Relaxed structures from a DFT study of interstitial O near the interface of amorphous Al2O3 on amorphous InGa3Zn2O8

They can include metastable forms and reference structures, such as a clean host or a free molecule. Learned potentials proposed many of the starting structures, and made any amorphous part.

A periodic cell (Al52Ga30In10O159Zn20), relaxed in r2SCAN:
271
Lattice="11 0 0 0 11 0 0 0 25.3497" pbc="T T T"
Ga 8.364 3.865 0.106
O 7.854 9.379 0.203
O 0.214 9.859 0.246
In 2.573 3.939 0.338
Zn 3.544 0.695 0.687
Zn 7.597 0.345 0.754
O 5.655 7.186 0.766
Ga 9.55 9.04 0.931
O 9.494 2.582 0.953
Ga 5.562 5.253 0.968
Ga 3.353 7.342 1.029
O 3.688 5.483 1.146
O 5.728 3.211 1.19
O 1.45 7.703 1.202
O 8.886 5.194 1.349
In 10.916 6.132 1.272
O 2.839 2.329 1.673
Zn 0.348 2.772 1.724
O 3.256 10.109 1.727
O 0.391 0.869 1.759
Zn 1.385 9.788 1.882
O 8.565 2.309 2.071
O 8.972 10.481 2.147
O 6.269 0.379 2.191
O 9.811 7.713 2.325
O 0.673 4.476 2.425
Ga 6.127 2.142 2.605
O 6.002 5.515 2.819
Zn 8.23 6.378 2.836
O 3.888 7.825 2.778
O 7.23 8.005 3.14
Ga 10.229 0.381 3.164
Ga 5.583 7.302 3.311
Zn 8.721 3.705 3.362
Ga 2.865 2.043 3.483
Ga 3.809 9.878 3.453
In 7.253 10.024 3.487
O 0.328 9.811 3.596
O 4.664 2.564 3.832
Zn 4.765 4.593 3.931
O 0.944 6.73 3.915
Ga 10.677 8.055 3.955
O 2.82 0.362 4.115
O 7.199 2.479 4.098
Ga 1.258 4.835 4.135
O 10.044 1.83 4.349
O 8.73 5.257 4.377
Zn 2.784 7.16 4.37
O 5.38 9.801 4.396
O 1.774 2.967 4.595
O 3.104 5.232 4.7
O 8.645 10.681 4.929
O 2.925 8.95 5.05
Zn 1.546 10.363 5.106
O 5.109 7.252 5.15
Ga 8.337 1.518 5.27
Ga 5.572 2.469 5.527
O 5.897 4.305 5.642
O 10.002 7.986 5.634
Zn 10.729 2.901 5.907
O 0.536 4.694 5.88
Ga 4.6 8.884 5.981
O 6.694 1.16 6.206
In 7.803 5 6.283
Zn 4.795 5.891 6.412
O 8.787 2.877 6.539
In 2.476 3.845 6.543
Zn 10.744 6.334 6.605
O 4.104 2.442 6.708
In 9.123 9.567 6.7
O 0.519 10.296 6.683
O 4.548 10.462 7.014
O 7.092 9.158 7.22
O 1.359 7.061 7.445
Ga 6.326 10.805 7.439
O 0.987 2.438 7.459
O 9.201 5.761 7.534
O 6.306 6.041 7.653
Zn 1.512 0.556 7.77
O 3.652 5.098 7.758
O 4.205 8.061 7.799
Ga 0.855 8.742 7.753
O 8.851 0.24 8.103
Ga 4.46 1.923 8.428
In 8.035 2.209 8.496
O 10.124 8.824 8.47
O 6.127 1.166 8.749
Zn 2.883 6.71 8.707
Ga 3.861 9.797 8.689
In 6.182 7.832 8.79
O 3.158 0.755 8.897
Ga 5.437 4.839 8.928
O 2.014 9.577 8.865
O 7.127 4.009 9.034
Ga 0.378 2.732 9.216
Zn 8.789 5.114 9.285
O 9.658 3.22 9.546
O 4.507 3.298 9.65
O 5.497 9.711 9.634
O 0.249 0.878 9.731
O 1.616 3.958 9.826
Ga 9.592 10.936 9.809
Ga 9.514 7.899 9.922
O 4.862 6.305 9.966
O 7.784 7.339 9.998
Zn 1.917 0.058 10.366
O 10.052 6.225 10.42
Zn 6.303 0.243 10.587
O 8.214 1.007 10.583
O 2.086 6.938 10.601
Ga 3.093 3.345 10.811
O 9.814 9.471 10.992
In 0.755 5.392 11.198
O 3.011 9.799 11.289
O 2.46 1.75 11.505
In 9.169 2.593 11.681
Zn 7.879 6.31 11.736
Ga 4.465 6.359 11.768
Ga 2.207 8.292 11.878
O 3.542 4.673 12.034
O 5.315 1.028 12.063
O 0.011 3.529 12.067
O 8.202 4.449 12.128
O 6.106 6.887 12.419
Zn 3.676 0.162 12.511
O 10.295 1.045 12.809
Ga 1.068 1.549 12.766
Ga 9.873 9.112 12.846
O 3.512 7.477 12.957
O 8.531 7.831 12.976
O 0.652 8.34 12.992
O 0.68 5.651 13.301
Ga 6.194 1.864 13.402
O 1.968 0.047 13.473
Ga 6.768 8.235 13.534
O 8.039 2.109 13.621
O 5.994 3.674 13.671
Al 0.168 4.065 13.839
Zn 4.11 4.121 13.758
Al 7.836 4.09 13.821
O 6.592 10.032 13.764
O 1.383 2.784 14.035
Al 0.733 7.077 14.276
O 9.729 10.02 14.441
Ga 9.461 0.935 14.574
O 9.549 4.027 14.584
O 7.515 5.604 14.785
Al 3.773 7.51 14.794
O 4.222 5.707 14.995
O 5.537 1.357 15.112
O 5.788 7.616 15.082
O 3.409 9.311 15.074
Al 2.036 10.475 15.113
O 2.126 6.831 15.27
O 10.367 7.286 15.336
Al 6.503 10.84 15.301
O 3.327 3.434 15.506
Al 5.894 5.791 15.611
Al 8.804 6.494 15.711
Al 1.522 2.511 15.807
Al 2.565 5.145 15.844
O 8.093 0.37 15.905
O 10.575 1.906 15.873
O 0.861 4.301 15.867
O 2.34 0.948 16.029
Al 9.985 8.999 15.951
O 0.722 9.659 16.024
O 8.298 8.213 16.077
Al 4.833 2.7 16.154
Al 9.864 3.569 16.367
O 5.86 4.129 16.472
O 5.781 9.808 16.507
Al 6.627 8.214 16.727
Al 4.114 9.366 16.718
O 8.163 2.877 16.943
O 9.052 5.189 16.923
O 4.124 7.655 17.012
O 6.74 6.375 17.17
Al 7.381 4.429 17.351
Al 8.053 1.216 17.464
O 4.396 1.949 17.648
O 2.668 5.311 17.592
O 2.972 10.201 17.647
O 1.641 2.573 17.754
Al 1.219 9.633 17.754
Al 2.773 1.03 17.9
Al 2.951 6.984 18.137
O 10.269 9.126 18.083
O 10.418 3.477 18.178
O 1.488 7.967 18.218
O 6.626 0.624 18.319
Al 1.289 4.345 18.318
O 9.452 0.822 18.477
Al 0.018 1.81 18.519
O 6.943 8.55 18.452
O 0.992 0.221 18.567
O 0.218 5.74 18.568
Al 9.562 5.066 18.932
Al 7.341 6.846 18.921
Al 10.846 7.445 18.939
O 7.603 4.784 19.075
O 9.088 6.872 19.076
Al 5.223 1.563 19.194
Al 9.536 10.248 19.333
Al 6.468 10.072 19.365
O 3.487 0.947 19.657
O 4.823 9.355 19.658
O 3.544 6.812 19.772
O 1.982 4.25 20.047
O 6.043 2.919 20.111
O 6.045 6.449 20.072
O 0.564 1.902 20.238
O 8.043 10.082 20.228
Al 1.074 0.152 20.466
Al 6.229 4.708 20.498
O 5.799 0.467 20.609
Al 4.993 7.835 20.644
O 2.197 9.749 20.588
O 9.89 4.686 20.652
O 0.283 7.5 20.659
Al 3.876 10.485 20.669
Al 3.024 5.505 20.808
O 10.53 10.316 20.754
Al 1.405 3.037 21.226
O 4.454 4.608 21.369
Al 6.647 1.821 21.459
Al 0.136 5.83 21.525
Al 1.816 8.153 21.529
O 6.339 8.558 21.635
O 1.891 6.258 21.923
O 3.674 8.197 21.894
Al 7.681 9.57 21.893
O 8.32 2.336 21.951
O 7.258 4.886 22.011
Al 8.944 4.224 22.101
O 2.769 2.423 22.239
O 1.082 0.394 22.268
O 0.552 4.016 22.381
O 4 10.925 22.478
Al 4.213 3.376 22.615
Al 10.702 10.167 22.576
O 9.84 6.05 22.719
O 9.175 9.059 22.714
O 5.696 2.447 22.821
O 7.171 0.09 22.863
Al 2.555 0.797 23.049
O 0.879 8.807 23.038
Al 8.496 1.353 23.448
Al 6.635 5.776 23.425
O 5.059 6.39 23.46
Al 9.308 7.471 23.529
Al 4.263 7.909 23.503
Al 5.44 10.806 23.546
O 10.006 0.482 23.853
O 9.353 3.77 23.858
Al 0.118 3.924 24.048
O 7.646 7.105 24.046
O 5.428 9.144 24.168
O 4.114 3.513 24.372
O 2.134 0.453 24.693
O 2.926 7.998 24.653
O 7.53 1.945 24.842
Al 5.733 2.604 24.753
O 6.696 4.582 24.8
Al 1.089 8.362 24.791
O 5.112 0.89 24.9
O 0.695 2.554 24.997
O 0.926 5.139 25.033
O 10.296 7.634 25.002
Al 6.641 8.199 25.069
Al 0.409 0.721 25.188

A periodic cell (Al52Ga30In10O159Zn20), relaxed in r2SCAN:
271
Lattice="11 0 0 0 11 0 0 0 25.3497" pbc="T T T"
Al 0.571 0.797 0.155
Ga 8.281 3.894 0.282
O 7.892 9.405 0.259
O 0.369 9.91 0.353
In 2.495 3.926 0.468
Zn 7.735 0.417 0.676
Zn 3.61 0.658 0.708
O 5.595 7.252 0.758
Ga 9.618 9.119 0.941
Ga 5.534 5.277 0.968
Ga 3.469 7.368 1.013
O 5.766 3.24 1.218
O 8.949 5.445 1.152
O 3.681 5.494 1.167
In 10.972 6.196 1.235
O 1.529 7.69 1.2
O 8.945 2.8 1.643
O 3.013 2.291 1.681
Zn 10.878 2.906 1.775
O 3.292 10.099 1.766
O 0.449 1.053 1.955
Zn 1.472 9.571 1.987
O 6.362 0.39 2.111
O 9.06 10.568 2.164
O 0.799 4.491 2.331
O 9.882 7.789 2.33
Ga 6.034 2.102 2.602
O 6.015 5.535 2.805
Zn 8.296 6.394 2.769
O 3.929 7.825 2.811
O 7.279 8.008 3.108
Ga 10.316 0.359 3.272
Zn 8.671 3.65 3.328
Ga 5.633 7.313 3.347
In 7.314 10.036 3.42
Ga 2.808 2.002 3.455
Ga 3.864 9.872 3.486
O 0.401 9.796 3.656
O 4.646 2.535 3.859
Zn 4.783 4.572 3.896
O 0.964 6.731 3.917
O 7.251 2.435 3.972
Ga 10.691 8.048 3.989
Ga 1.281 4.828 4.09
O 2.877 0.35 4.17
O 9.996 1.89 4.325
O 8.715 5.238 4.315
Zn 2.809 7.15 4.364
O 5.457 9.788 4.383
O 1.762 2.966 4.575
O 3.127 5.223 4.689
O 8.691 10.688 4.916
O 2.996 8.923 5.075
Ga 8.303 1.521 5.247
O 5.201 7.238 5.183
Zn 1.635 10.335 5.176
Ga 5.503 2.444 5.553
O 5.902 4.264 5.619
O 9.997 7.977 5.655
O 0.53 4.707 5.838
Zn 10.684 2.939 5.902
Ga 4.683 8.869 5.994
O 6.659 1.141 6.148
In 7.798 5.006 6.23
Zn 4.794 5.857 6.404
O 8.742 2.877 6.53
In 2.449 3.855 6.531
Zn 10.748 6.324 6.62
O 4.058 2.44 6.729
In 9.107 9.565 6.698
O 0.531 10.293 6.699
O 4.558 10.46 7.005
O 7.069 9.152 7.193
O 0.953 2.461 7.45
Ga 6.332 10.817 7.448
O 9.192 5.727 7.509
O 1.342 7.061 7.471
O 3.635 5.098 7.748
O 6.305 6.011 7.654
Zn 1.483 0.582 7.778
O 4.219 8.057 7.806
Ga 0.844 8.745 7.785
O 8.801 0.241 8.095
Ga 4.434 1.929 8.446
In 8.029 2.238 8.509
O 10.105 8.851 8.485
O 6.119 1.198 8.728
Zn 2.885 6.71 8.713
Ga 3.859 9.797 8.674
In 6.176 7.822 8.787
O 3.14 0.745 8.889
Ga 5.438 4.836 8.949
O 2.021 9.55 8.894
O 7.119 4.015 9.115
Ga 0.368 2.746 9.219
Zn 8.766 5.145 9.282
O 9.652 3.234 9.55
O 5.512 9.734 9.608
O 0.24 0.874 9.7
O 4.487 3.305 9.659
O 1.607 3.967 9.83
Ga 9.575 10.941 9.796
Ga 9.505 7.916 9.943
O 4.853 6.307 9.969
O 7.781 7.323 9.986
Zn 1.91 0.052 10.367
O 10.064 6.24 10.394
Zn 6.298 0.263 10.582
O 8.208 1.024 10.576
O 2.1 6.937 10.618
Ga 3.076 3.354 10.826
O 9.792 9.489 11.001
In 0.746 5.404 11.206
O 3.015 9.806 11.3
O 2.439 1.752 11.498
In 9.159 2.611 11.688
Zn 7.849 6.319 11.747
Ga 4.44 6.371 11.772
Ga 2.2 8.303 11.887
O 3.532 4.679 12.044
O 5.31 1.043 12.062
O 10.998 3.545 12.076
O 8.195 4.468 12.14
O 6.084 6.911 12.417
Zn 3.675 0.171 12.517
O 10.285 1.053 12.812
Ga 1.059 1.552 12.775
Ga 9.859 9.127 12.86
O 3.497 7.485 12.972
O 8.512 7.847 12.973
O 0.638 8.353 12.991
O 0.673 5.667 13.305
Ga 6.184 1.875 13.411
O 1.968 0.056 13.476
Ga 6.751 8.248 13.546
O 8.03 2.122 13.623
O 5.984 3.685 13.678
Zn 4.101 4.133 13.771
Al 7.825 4.103 13.831
O 6.574 10.046 13.772
Al 0.162 4.081 13.853
O 1.379 2.795 14.033
Al 0.726 7.093 14.28
O 9.715 10.032 14.455
Ga 9.449 0.947 14.582
O 9.536 4.046 14.591
O 7.498 5.617 14.793
Al 3.764 7.522 14.808
O 4.211 5.718 15.006
O 5.521 1.369 15.121
O 5.777 7.626 15.095
O 3.417 9.325 15.081
Al 2.044 10.486 15.117
O 2.115 6.846 15.28
O 10.357 7.296 15.335
Al 6.488 10.851 15.311
O 3.315 3.448 15.516
Al 5.881 5.803 15.627
Al 8.796 6.503 15.71
Al 1.512 2.528 15.807
O 8.075 0.392 15.908
O 10.564 1.926 15.873
O 0.849 4.318 15.853
Al 2.552 5.16 15.853
O 2.331 0.967 16.027
Al 9.979 9.006 15.97
O 0.727 9.659 16.01
O 8.287 8.218 16.075
Al 4.819 2.711 16.169
Al 9.846 3.584 16.374
O 5.846 4.141 16.487
O 5.781 9.814 16.522
Al 6.63 8.224 16.743
Al 4.114 9.371 16.733
O 8.149 2.897 16.947
O 9.037 5.206 16.932
O 4.103 7.66 17.022
O 6.724 6.386 17.187
Al 7.365 4.445 17.37
Al 8.03 1.237 17.468
O 2.65 5.32 17.603
O 2.965 10.215 17.638
O 4.376 1.962 17.664
Al 1.216 9.644 17.738
O 1.624 2.595 17.752
Al 2.753 1.043 17.897
O 10.243 9.138 18.039
Al 2.926 6.996 18.148
O 10.404 3.495 18.19
O 1.467 7.986 18.229
O 6.61 0.646 18.328
Al 1.27 4.358 18.332
O 0.987 0.239 18.533
O 9.444 0.84 18.457
Al 0.005 1.823 18.515
O 6.95 8.563 18.468
O 0.204 5.761 18.558
Al 9.55 5.091 18.933
Al 7.325 6.852 18.942
Al 10.833 7.458 18.949
O 7.6 4.793 19.095
O 9.076 6.896 19.085
Al 5.199 1.589 19.216
Al 9.515 10.261 19.293
Al 6.453 10.085 19.377
O 4.806 9.351 19.634
O 3.421 0.962 19.669
O 3.496 6.826 19.791
O 1.944 4.256 20.067
O 6.011 6.44 20.069
O 0.548 1.895 20.237
O 6.022 2.912 20.159
O 8.041 10.149 20.23
Al 1.124 0.153 20.42
Al 6.207 4.701 20.539
O 5.721 0.461 20.591
Al 4.995 7.847 20.639
O 2.217 9.724 20.556
O 9.886 4.757 20.663
O 0.275 7.497 20.679
O 10.576 10.277 20.662
Al 3.888 10.501 20.665
Al 3.006 5.5 20.818
Al 1.367 3.035 21.24
O 4.428 4.621 21.398
Al 6.62 1.763 21.54
Al 1.855 8.135 21.505
Al 0.124 5.846 21.559
O 6.36 8.585 21.593
O 8.264 2.49 21.924
O 1.878 6.242 21.947
O 3.691 8.198 21.896
Al 7.667 9.647 21.905
O 7.249 4.97 22.04
Al 8.927 4.301 22.099
O 1.109 0.339 22.233
O 2.729 2.453 22.269
O 0.469 3.966 22.41
Al 10.741 10.07 22.436
O 3.974 10.933 22.489
Al 4.166 3.418 22.674
O 9.183 9.049 22.678
O 7.067 0.181 22.773
O 9.826 5.998 22.81
O 5.651 2.496 22.853
O 0.913 8.793 23.021
Al 2.538 0.816 23.051
O 9.876 0.574 23.346
Al 8.616 1.839 23.538
Al 6.63 5.835 23.462
O 5.047 6.419 23.478
Al 4.295 7.955 23.503
Al 5.434 10.846 23.536
Al 9.308 7.489 23.561
O 9.321 3.611 23.941
Al 0.103 3.946 24.098
O 7.643 7.166 24.071
O 5.471 9.183 24.156
O 4.061 3.539 24.436
O 2.156 0.576 24.722
O 2.974 8.085 24.665
O 9.772 0.722 24.841
Al 5.676 2.627 24.778
Al 1.152 8.418 24.79
O 5.116 0.903 24.903
O 7.469 2.072 24.875
O 6.689 4.672 24.853
O 0.938 5.201 24.983
O 10.348 7.754 24.986
Al 6.657 8.259 25.107
O 0.636 2.644 25.186

A periodic cell (Al52Ga30In10O159Zn20), relaxed in r2SCAN:
271
Lattice="11 0 0 0 11 0 0 0 25.3497" pbc="T T T"
Ga 8.316 3.876 0.215
O 0.327 9.964 0.328
In 2.535 3.941 0.521
O 7.908 9.256 0.49
Zn 3.502 0.659 0.664
O 5.58 7.218 0.79
Zn 8.23 0.856 0.95
Ga 5.526 5.277 1.035
Ga 9.649 9.098 0.994
Ga 3.401 7.378 1.082
O 5.635 3.249 1.241
O 8.959 5.374 1.189
O 3.666 5.505 1.237
O 1.497 7.627 1.171
In 10.994 6.13 1.268
Zn 0.005 2.634 1.638
O 9.03 2.703 1.565
O 2.943 2.266 1.654
O 3.239 10.115 1.763
O 6.528 0.476 2.007
Zn 1.347 10.201 2.005
O 9.223 10.61 2.237
O 0.747 4.353 2.32
O 9.884 7.747 2.351
O 0.706 1.076 2.578
Ga 5.947 2.088 2.612
Zn 8.311 6.362 2.782
O 3.935 7.835 2.846
O 5.979 5.514 2.869
O 7.304 7.957 3.192
In 7.329 10.005 3.249
Zn 8.764 3.576 3.278
Ga 2.465 1.84 3.38
Ga 5.64 7.293 3.405
Ga 3.846 9.82 3.472
Ga 10.275 0.334 3.6
O 4.544 2.473 3.831
O 0.405 9.748 3.762
O 7.23 2.482 3.906
Zn 4.7 4.487 3.859
O 0.938 6.648 3.872
Ga 10.718 8.012 3.982
Ga 1.233 4.749 4.078
O 2.924 0.298 4.236
O 8.727 5.174 4.296
Zn 2.763 7.112 4.342
O 5.481 9.756 4.307
O 9.885 1.991 4.448
O 1.736 2.947 4.626
O 3.091 5.208 4.699
O 8.687 10.733 4.877
O 3.019 8.847 5.108
Ga 8.173 1.58 5.248
O 5.257 7.215 5.238
Zn 1.687 10.254 5.226
Ga 5.333 2.389 5.526
O 5.808 4.202 5.634
O 10.014 7.995 5.665
O 0.486 4.724 5.852
Zn 10.553 3.023 5.998
Ga 4.724 8.857 5.975
O 6.553 1.123 6.093
In 7.723 4.986 6.157
Zn 4.746 5.805 6.386
In 2.394 3.866 6.528
O 8.597 2.918 6.585
Zn 10.692 6.33 6.622
In 9.057 9.568 6.652
O 0.546 10.323 6.733
O 3.945 2.403 6.756
O 4.54 10.441 6.996
O 7.03 9.148 7.167
Ga 6.315 10.828 7.438
O 0.883 2.497 7.477
O 9.101 5.745 7.463
O 1.24 7.077 7.549
Zn 1.499 0.658 7.721
O 6.267 5.961 7.661
O 3.579 5.102 7.76
O 4.203 8.047 7.816
Ga 0.799 8.783 7.823
O 8.709 0.261 8.049
Ga 4.385 1.926 8.458
In 7.962 2.272 8.539
O 10.046 8.967 8.524
O 6.074 1.208 8.719
Zn 2.854 6.734 8.678
Ga 3.837 9.778 8.659
In 6.15 7.804 8.761
O 3.096 0.728 8.89
Ga 5.418 4.835 8.973
O 2.014 9.492 8.958
Zn 8.717 5.173 9.238
Ga 0.332 2.754 9.251
O 7.086 4.029 9.27
O 9.614 3.253 9.548
O 5.492 9.732 9.604
O 0.195 0.881 9.718
O 4.456 3.305 9.664
Ga 9.546 10.915 9.722
O 1.587 3.99 9.82
O 4.853 6.315 9.981
O 7.748 7.346 9.994
Ga 9.466 7.951 9.951
Zn 1.854 0.035 10.347
O 10.046 6.271 10.346
Zn 6.276 0.252 10.571
O 8.187 1.01 10.557
O 2.128 6.96 10.633
Ga 3.052 3.394 10.824
O 9.758 9.511 11.02
In 0.739 5.461 11.138
O 2.995 9.859 11.332
O 2.418 1.799 11.509
In 9.105 2.614 11.651
Zn 7.816 6.325 11.735
Ga 4.422 6.402 11.764
Ga 2.204 8.339 11.885
O 10.974 3.558 11.979
O 5.314 1.08 12.055
O 3.517 4.708 12.052
O 8.23 4.502 12.183
O 6.069 6.922 12.439
Zn 3.652 0.252 12.489
Ga 1.057 1.629 12.797
O 10.279 1.143 12.856
Ga 9.846 9.144 12.865
O 3.491 7.51 12.979
O 8.513 7.848 12.991
O 0.64 8.386 12.99
O 0.631 5.695 13.266
Ga 6.175 1.921 13.401
O 1.955 0.137 13.482
Ga 6.753 8.271 13.542
O 8.02 2.173 13.634
O 5.976 3.727 13.699
Al 0.059 4.109 13.679
Zn 4.097 4.193 13.775
O 6.596 10.07 13.768
Al 7.825 4.123 13.855
O 1.298 2.918 14.072
Al 0.731 7.111 14.255
O 9.724 10.068 14.458
Ga 9.466 0.993 14.601
O 9.565 4.1 14.614
O 7.509 5.629 14.831
Al 3.764 7.549 14.804
O 4.221 5.756 15.034
O 5.527 1.406 15.117
O 5.792 7.659 15.107
O 3.426 9.362 15.056
Al 2.055 10.527 15.098
O 2.112 6.854 15.268
O 10.378 7.324 15.325
Al 6.506 10.893 15.293
O 3.311 3.489 15.522
Al 5.891 5.842 15.648
Al 8.822 6.534 15.698
Al 1.5 2.575 15.836
O 8.086 0.449 15.9
O 10.582 1.97 15.925
Al 2.573 5.197 15.897
O 2.343 1.007 16.009
Al 9.995 9.03 15.958
O 0.754 9.673 15.984
O 0.878 4.359 16.131
O 8.306 8.244 16.065
Al 4.833 2.757 16.16
Al 9.912 3.667 16.4
O 5.86 4.181 16.515
O 5.807 9.858 16.514
Al 6.659 8.268 16.737
Al 4.138 9.42 16.694
O 8.187 2.967 16.946
O 9.087 5.282 16.96
O 4.098 7.716 17.008
O 6.739 6.432 17.207
Al 7.403 4.509 17.37
Al 8.049 1.305 17.451
O 4.4 1.985 17.65
O 2.695 5.398 17.644
O 2.988 10.238 17.623
Al 1.23 9.671 17.699
O 1.65 2.589 17.769
Al 2.777 1.069 17.873
O 10.235 9.168 17.991
O 10.426 3.555 18.233
Al 2.943 7.075 18.157
O 6.647 0.679 18.328
Al 1.262 4.398 18.257
O 1.463 8.04 18.29
O 9.461 0.896 18.435
O 1.014 0.256 18.491
Al 0.032 1.866 18.486
O 6.999 8.617 18.462
O 0.256 5.813 18.782
Al 7.36 6.904 18.947
Al 9.573 5.115 19.026
Al 10.835 7.531 19.028
O 7.635 4.848 19.102
Al 5.235 1.617 19.191
O 9.104 6.94 19.17
Al 9.522 10.314 19.228
Al 6.501 10.123 19.391
O 3.461 0.967 19.659
O 4.853 9.387 19.656
O 3.509 6.914 19.802
O 2.01 4.195 19.994
O 6.065 2.968 20.104
O 6.045 6.491 20.067
O 0.575 1.901 20.204
O 8.097 10.172 20.249
Al 1.17 0.177 20.339
Al 6.242 4.757 20.527
O 10.655 10.282 20.534
O 5.793 0.519 20.604
O 2.267 9.768 20.645
O 9.854 4.696 20.746
Al 3.035 5.47 20.686
Al 5.04 7.876 20.666
Al 3.948 10.536 20.675
O 0.201 7.772 20.815
Al 1.435 3.021 21.206
O 4.466 4.664 21.323
Al 6.612 1.886 21.488
Al 2.034 8.077 21.524
Al 0.126 5.744 21.631
O 6.384 8.623 21.596
O 1.868 6.223 21.766
Al 7.703 9.629 21.913
O 8.289 2.356 22.018
O 3.781 8.18 21.952
Al 10.767 9.29 21.992
O 7.247 4.926 22.06
O 1.242 0.59 22.181
O 2.85 2.473 22.198
Al 8.894 4.191 22.187
O 0.568 3.956 22.412
O 4.091 10.912 22.471
O 9.167 8.903 22.634
Al 4.212 3.52 22.654
O 5.666 2.555 22.822
O 9.874 6.038 22.826
O 0.078 0.077 22.904
O 7.164 0.121 22.9
O 1.071 8.626 23.024
Al 2.775 0.901 23.087
O 5.034 6.357 23.449
Al 6.621 5.792 23.504
Al 8.348 1.439 23.588
Al 4.348 7.919 23.582
Al 5.486 10.8 23.615
Al 9.281 7.413 23.67
O 9.327 3.756 23.937
Al 0.097 3.826 24.093
O 7.616 7.127 24.11
O 5.537 9.146 24.208
O 4.033 3.585 24.404
O 2.128 0.477 24.608
Al 0.288 0.574 24.702
O 9.472 0.648 24.662
O 3.027 8.105 24.717
O 4.98 0.965 24.815
Al 5.63 2.675 24.81
O 7.386 2.19 24.873
O 6.659 4.68 24.906
Al 1.187 8.408 24.854
O 0.494 2.387 25.043
O 0.941 5.034 25.022
O 10.372 7.749 25.008
Al 6.691 8.219 25.219
